Relaxed structures: P63/mmc Pm(0001) on P-31m Ta2N(0001)

9 cells of Pm(0001) on 4 of Ta2N(0001), with [2-1-10] along [11-20]; the film is strained by −3.9% and −3.9% in the plane and +5.9% along its normal. The learned potential PET-MAD placed the film on the substrate, for up to three pairs of terminations. DFT then relaxed up to 6 Å on each side of the interface, with the rest of the substrate held and the rest of the film rigid, and the same atoms of each slab alone.

The interface (N36Pm36Ta72), relaxed in r2SCAN+rVV10:
144
Lattice="10.5583 0 0 -5.2791 9.1437 0 0 0 38.4" pbc="T T F"
Ta 1.82 0.002 6.958
Ta 7.099 0.002 6.958
Ta -0.909 1.582 6.961
Ta 4.37 1.582 6.961
Ta 1.73 3.003 6.957
Ta 7.009 3.003 6.957
Ta -0.82 4.574 6.958
Ta 4.46 4.574 6.958
Ta -3.549 6.154 6.961
Ta 1.73 6.154 6.961
Ta -0.91 7.575 6.957
Ta 4.369 7.575 6.957
N 0.001 0.003 8.108
N 5.28 0.003 8.108
N -2.639 4.574 8.108
N 2.64 4.574 8.108
Ta 3.526 -0.001 9.311
Ta 8.805 -0.001 9.311
Ta 0.879 1.52 9.312
Ta 6.158 1.52 9.312
Ta -1.76 3.051 9.31
Ta 3.52 3.051 9.31
Ta 0.886 4.571 9.311
Ta 6.165 4.571 9.311
Ta -1.76 6.092 9.312
Ta 3.519 6.092 9.312
Ta -4.399 7.622 9.31
Ta 0.88 7.622 9.31
N 2.641 1.526 10.55
N 7.92 1.526 10.55
N 0.001 3.049 10.549
N 5.28 3.049 10.549
N 0.001 6.097 10.55
N 5.28 6.097 10.55
N -2.639 7.62 10.549
N 2.641 7.62 10.549
Ta 1.76 0 11.795
Ta 7.039 0 11.795
Ta -0.88 1.524 11.795
Ta 4.399 1.524 11.795
Ta 1.76 3.048 11.795
Ta 7.039 3.048 11.795
Ta -0.88 4.572 11.795
Ta 4.399 4.572 11.795
Ta -3.519 6.096 11.795
Ta 1.76 6.096 11.795
Ta -0.88 7.62 11.795
Ta 4.399 7.62 11.795
N 0 0 13.008
N 5.279 0 13.008
N -2.64 4.572 13.008
N 2.64 4.572 13.008
Ta 3.519 0 14.221
Ta 8.798 0 14.221
Ta 0.88 1.524 14.221
Ta 6.159 1.524 14.221
Ta -1.76 3.048 14.221
Ta 3.519 3.048 14.221
Ta 0.88 4.572 14.221
Ta 6.159 4.572 14.221
Ta -1.76 6.096 14.221
Ta 3.52 6.096 14.221
Ta -4.399 7.62 14.221
Ta 0.88 7.62 14.221
N 2.632 1.519 15.481
N 7.915 1.525 15.463
N 0.002 3.041 15.477
N 5.269 3.063 15.472
N 0.019 6.098 15.471
N 5.271 6.095 15.477
N -2.638 7.621 15.47
N 2.642 7.615 15.472
Ta 7.064 0.006 16.723
Ta 4.404 1.544 16.709
Ta 9.662 1.503 16.715
Ta 1.762 3.047 16.736
Ta 7.029 3.055 16.702
Ta -0.86 4.586 16.701
Ta -3.527 6.113 16.721
Ta -0.866 7.627 16.704
Ta -3.535 9.124 16.732
Ta 4.411 4.587 16.766
Ta 1.769 6.117 16.759
Ta 4.377 7.595 16.759
N 5.287 0.018 17.891
N -2.637 4.587 17.875
N 2.644 4.568 17.949
N 5.265 9.116 17.936
Ta 3.427 0.018 19.02
Ta -1.697 3.012 19.006
Ta 6.238 1.534 19.112
Ta 0.892 1.593 19.067
Ta 0.829 4.619 19.119
Ta -1.768 6.171 19.089
Ta 3.565 3.003 19.159
Ta 6.176 4.546 19.183
Ta 6.096 7.541 19.23
Ta 0.91 7.66 19.174
Ta 3.493 6.035 19.329
Ta 3.544 9.099 19.257
N -0.08 6.138 20.165
N -2.642 7.747 20.246
N 2.556 1.518 20.327
N 8.019 1.619 20.262
N 5.321 2.919 20.26
N -0.01 3.048 20.258
N 5.356 5.958 20.463
N 2.552 7.601 20.461
Pm 4.325 0.807 21.779
Pm 1.876 3.379 21.825
Pm 0.957 0.374 21.935
Pm -1.672 3.313 22.004
Pm 7.355 0.358 22.115
Pm -3.123 6.407 22.061
Pm 5.11 4.07 22.216
Pm 0.851 6.454 22.206
Pm 4.2 7.186 22.201
Pm 9.277 1.454 25.124
Pm 2.249 1.627 25.129
Pm -1.352 7.742 25.115
Pm 5.72 1.628 25.222
Pm 7.409 4.543 25.166
Pm 0.277 4.554 25.204
Pm 3.763 4.719 25.295
Pm 5.762 7.626 25.291
Pm 2.135 7.671 25.361
Pm 0.437 0.536 28.169
Pm 3.956 0.536 28.169
Pm 7.476 0.536 28.169
Pm -1.323 3.584 28.169
Pm 2.196 3.584 28.169
Pm 5.716 3.584 28.169
Pm -3.083 6.632 28.169
Pm 0.437 6.632 28.169
Pm 3.956 6.632 28.169
Pm 0.436 2.561 31.245
Pm 3.955 2.561 31.245
Pm 7.475 2.561 31.245
Pm -1.324 5.609 31.245
Pm 2.195 5.609 31.245
Pm 5.715 5.609 31.245
Pm -3.084 8.657 31.245
Pm 0.436 8.657 31.245
Pm 3.955 8.657 31.245

The strained slab of P63/mmc Pm(0001) alone (Pm36), relaxed in r2SCAN+rVV10:
36
Lattice="10.5583 0 0 -5.2791 9.1437 0 0 0 23.04" pbc="T T F"
Pm 4.266 0.752 7.248
Pm 0.727 0.729 7.326
Pm -1.015 3.798 7.254
Pm 6.005 3.775 7.315
Pm 0.726 6.817 7.337
Pm 4.265 6.854 7.25
Pm 2.493 3.806 7.431
Pm 7.771 0.759 7.464
Pm -2.788 6.852 7.451
Pm 2.442 1.787 10.207
Pm 5.916 1.811 10.224
Pm 9.485 1.839 10.214
Pm 7.718 4.83 10.209
Pm 0.641 4.855 10.221
Pm 4.205 4.89 10.196
Pm -1.075 7.938 10.205
Pm 2.439 7.877 10.218
Pm 5.92 7.905 10.223
Pm 0.722 0.795 13.268
Pm 4.241 0.795 13.268
Pm 7.76 0.795 13.268
Pm -1.038 3.843 13.268
Pm 2.481 3.843 13.268
Pm 6.001 3.843 13.268
Pm -2.798 6.891 13.268
Pm 0.722 6.891 13.268
Pm 4.241 6.891 13.268
Pm 0.721 2.821 16.344
Pm 4.24 2.821 16.344
Pm 7.759 2.821 16.344
Pm -1.039 5.868 16.344
Pm 2.48 5.868 16.344
Pm 6 5.868 16.344
Pm -2.799 8.916 16.344
Pm 0.72 8.916 16.344
Pm 4.24 8.916 16.344

The interface (N36Pm36Ta72), relaxed in r2SCAN+rVV10:
144
Lattice="10.5583 0 0 -5.2791 9.1437 0 0 0 40.32" pbc="T T F"
N 2.642 1.527 7.449
N 7.921 1.527 7.449
N 0.002 6.098 7.449
N 5.281 6.098 7.449
Ta 1.798 0.024 8.415
Ta 7.077 0.024 8.415
Ta 4.363 1.557 8.419
Ta 9.643 1.557 8.419
Ta 1.758 3.008 8.411
Ta 7.037 3.008 8.411
Ta -0.842 4.596 8.415
Ta 4.437 4.596 8.415
Ta 1.724 6.129 8.419
Ta 7.003 6.129 8.419
Ta -0.882 7.58 8.411
Ta 4.397 7.58 8.411
N 0.002 0.004 9.623
N 5.282 0.004 9.623
N -2.637 4.576 9.623
N 2.642 4.576 9.623
Ta 3.515 0 10.798
Ta 8.794 0 10.798
Ta 0.887 1.527 10.803
Ta 6.166 1.527 10.803
Ta 3.519 3.042 10.796
Ta 8.798 3.042 10.796
Ta 0.876 4.572 10.798
Ta 6.155 4.572 10.798
Ta -1.753 6.099 10.803
Ta 3.526 6.099 10.803
Ta 0.88 7.614 10.796
Ta 6.159 7.614 10.796
N 2.642 1.526 12.047
N 7.921 1.526 12.047
N -0.001 3.049 12.043
N 5.278 3.049 12.043
N 0.002 6.097 12.047
N 5.281 6.097 12.047
N -2.64 7.621 12.043
N 2.639 7.621 12.043
Ta 1.76 0 13.294
Ta 7.039 0 13.294
Ta -0.88 1.524 13.294
Ta 4.399 1.524 13.294
Ta 1.76 3.048 13.294
Ta 7.039 3.048 13.294
Ta -0.88 4.572 13.294
Ta 4.399 4.572 13.294
Ta -3.519 6.096 13.294
Ta 1.76 6.096 13.294
Ta -0.88 7.62 13.294
Ta 4.399 7.62 13.294
N 0 0 14.507
N 5.279 0 14.507
N -2.64 4.572 14.507
N 2.64 4.572 14.507
Ta 3.519 0 15.72
Ta 8.798 0 15.72
Ta 0.88 1.524 15.72
Ta 6.159 1.524 15.72
Ta -1.76 3.048 15.72
Ta 3.519 3.048 15.72
Ta 0.88 4.572 15.72
Ta 6.159 4.572 15.72
Ta -1.76 6.096 15.72
Ta 3.52 6.096 15.72
Ta -4.399 7.62 15.72
Ta 0.88 7.62 15.72
N 2.653 1.514 16.97
N 7.917 1.519 16.958
N 0.005 3.041 16.974
N 5.284 3.043 16.961
N 0.004 6.114 16.962
N 5.271 6.09 16.959
N -2.629 7.642 16.973
N 2.625 7.618 16.982
Ta 1.769 0.006 18.23
Ta 7.038 0.01 18.242
Ta 4.428 1.536 18.242
Ta 9.668 1.522 18.218
Ta 1.759 3.021 18.232
Ta 7.052 3.053 18.184
Ta 4.397 4.544 18.199
Ta -0.868 4.582 18.19
Ta -3.505 6.119 18.183
Ta 1.744 6.083 18.226
Ta -0.864 7.649 18.235
Ta 4.384 7.614 18.21
N 2.628 4.534 19.386
N -2.627 4.617 19.355
N 5.232 9.116 19.382
N 5.316 0.024 19.483
Ta 6.107 4.631 20.488
Ta 3.538 6.109 20.535
Ta 3.499 0.141 20.645
Ta 0.715 1.524 20.626
Ta -1.763 3.093 20.563
Ta 0.865 4.427 20.649
Ta -1.72 6.174 20.602
Ta 0.934 7.532 20.628
Ta -4.335 7.63 20.593
Ta 6.219 1.598 20.739
Ta 3.437 9.031 20.666
Ta 3.554 3.093 20.757
N -2.609 7.684 21.597
N 5.349 3.206 21.746
N -0.138 2.985 21.885
N 2.708 7.426 21.904
Pm 4.764 7.881 23.332
Pm 8.838 1.81 23.432
Pm -0.672 4.881 23.37
Pm 2.612 5.395 23.396
Pm 1.576 2.258 23.474
Pm 6.459 4.685 23.476
Pm 1.385 8.644 23.492
Pm 4.629 1.876 23.599
Pm -2.114 7.901 23.766
Pm 6.544 2.821 26.52
Pm 4.741 5.965 26.468
Pm 1.083 6.103 26.54
Pm 1.166 0.01 26.556
Pm -0.484 3.016 26.587
Pm 3.04 3.06 26.693
Pm -2.412 5.93 26.676
Pm 3.027 8.971 26.661
Pm -0.582 9.059 26.802
Pm 1.228 1.931 29.582
Pm 4.747 1.931 29.582
Pm 8.267 1.931 29.582
Pm -0.532 4.979 29.582
Pm 2.987 4.979 29.582
Pm 6.507 4.979 29.582
Pm -2.292 8.027 29.582
Pm 1.228 8.027 29.582
Pm 4.747 8.027 29.582
Pm 2.986 0.909 32.658
Pm 6.506 0.909 32.658
Pm 10.025 0.909 32.658
Pm 1.227 3.957 32.658
Pm 4.746 3.957 32.658
Pm 8.265 3.957 32.658
Pm -0.533 7.005 32.658
Pm 2.986 7.005 32.658
Pm 6.506 7.005 32.658

The interface (N36Pm36Ta72), relaxed in r2SCAN+rVV10:
144
Lattice="10.5583 0 0 -5.2791 9.1437 0 0 0 38.4" pbc="T T F"
N 2.641 1.526 6.54
N 7.92 1.526 6.54
N 0.004 3.047 6.537
N 5.283 3.047 6.537
N 0.001 6.098 6.54
N 5.28 6.098 6.54
N -2.636 7.619 6.537
N 2.643 7.619 6.537
Ta 1.799 0.001 7.486
Ta 7.079 0.001 7.486
Ta -0.899 1.562 7.487
Ta 4.38 1.562 7.487
Ta 1.743 3.018 7.485
Ta 7.022 3.018 7.485
Ta -0.84 4.573 7.486
Ta 4.439 4.573 7.486
Ta -3.538 6.134 7.487
Ta 1.741 6.134 7.487
Ta -0.897 7.59 7.485
Ta 4.382 7.59 7.485
N 0.003 0.003 8.717
N 5.282 0.003 8.717
N -2.637 4.575 8.717
N 2.642 4.575 8.717
Ta 0.882 1.527 9.904
Ta 6.161 1.527 9.904
Ta -1.758 3.045 9.9
Ta 3.521 3.045 9.9
Ta 0.879 4.571 9.901
Ta 6.158 4.571 9.901
Ta -1.758 6.098 9.904
Ta 3.522 6.098 9.904
Ta -4.398 7.616 9.9
Ta 0.881 7.616 9.9
Ta -1.761 9.142 9.901
Ta 3.518 9.142 9.901
N 2.64 1.526 11.141
N 7.919 1.526 11.141
N 0 3.049 11.14
N 5.279 3.049 11.14
N 0 6.098 11.141
N 5.28 6.098 11.141
N -2.64 7.621 11.14
N 2.639 7.621 11.14
Ta 1.76 0 12.394
Ta 7.039 0 12.394
Ta -0.88 1.524 12.394
Ta 4.399 1.524 12.394
Ta 1.76 3.048 12.394
Ta 7.039 3.048 12.394
Ta -0.88 4.572 12.394
Ta 4.399 4.572 12.394
Ta -3.519 6.096 12.394
Ta 1.76 6.096 12.394
Ta -0.88 7.62 12.394
Ta 4.399 7.62 12.394
N 0 0 13.607
N 5.279 0 13.607
N -2.64 4.572 13.607
N 2.64 4.572 13.607
Ta 8.804 0.004 14.818
Ta 0.886 1.524 14.813
Ta 6.165 1.524 14.811
Ta -1.758 3.049 14.813
Ta 3.52 3.045 14.813
Ta 0.879 4.574 14.813
Ta 6.153 4.571 14.81
Ta -1.758 6.099 14.81
Ta 3.519 6.101 14.805
Ta -4.395 7.623 14.817
Ta 0.883 7.624 14.815
Ta -1.753 9.141 14.823
N 2.642 1.522 16.066
N 7.92 1.529 16.066
N 5.282 3.049 16.054
N -0.008 3.053 16.059
N 0 6.096 16.055
N 5.269 6.093 16.052
N -2.635 7.62 16.067
N 2.646 7.619 16.061
Ta 1.768 0.002 17.326
Ta -0.867 1.528 17.297
Ta 4.413 1.522 17.295
Ta 1.759 3.056 17.3
Ta 7.034 3.055 17.305
Ta -0.894 4.581 17.303
Ta 4.388 4.569 17.291
Ta 1.758 6.091 17.294
Ta 7.039 6.092 17.303
Ta -0.868 7.622 17.298
Ta 4.413 7.616 17.297
Ta 1.762 9.142 17.311
N 10.552 0.003 18.491
N 2.625 4.574 18.52
N 7.902 4.571 18.53
N 0.025 9.142 18.508
Ta 3.422 2.908 19.644
Ta -1.645 3.021 19.636
Ta 3.63 6.12 19.628
Ta -1.901 6.268 19.641
Ta 3.409 9.133 19.644
Ta 3.481 0.031 19.65
Ta 6.211 1.575 19.741
Ta 0.817 4.63 19.726
Ta 0.921 7.553 19.737
Ta 0.874 1.535 19.752
Ta 6.117 4.507 19.758
Ta 6.129 7.638 19.786
Pm 4.578 2.972 22.39
Pm 7.846 3.048 22.385
Pm -0.79 6.03 22.38
Pm 2.523 6.048 22.371
Pm 0.737 9.069 22.439
Pm 4.438 9.118 22.402
Pm 0.944 3.016 22.483
Pm 6.128 6.005 22.496
Pm -2.834 9.076 22.459
Pm 4.266 1.051 25.437
Pm 7.823 1.067 25.406
Pm -0.982 4.091 25.432
Pm -2.705 7.141 25.43
Pm 4.285 7.175 25.416
Pm 0.773 1.05 25.532
Pm 2.594 4.123 25.465
Pm 6.088 4.097 25.547
Pm 0.8 7.141 25.513
Pm 2.588 0.003 28.431
Pm 6.108 0.003 28.431
Pm 9.627 0.003 28.431
Pm 0.829 3.051 28.431
Pm 4.348 3.051 28.431
Pm 7.867 3.051 28.431
Pm -0.931 6.099 28.431
Pm 2.588 6.099 28.431
Pm 6.108 6.099 28.431
Pm -0.932 2.029 31.506
Pm 2.587 2.029 31.506
Pm 6.107 2.029 31.506
Pm -2.692 5.077 31.506
Pm 0.827 5.077 31.506
Pm 4.347 5.077 31.506
Pm -4.452 8.124 31.506
Pm -0.932 8.124 31.506
Pm 2.587 8.124 31.506
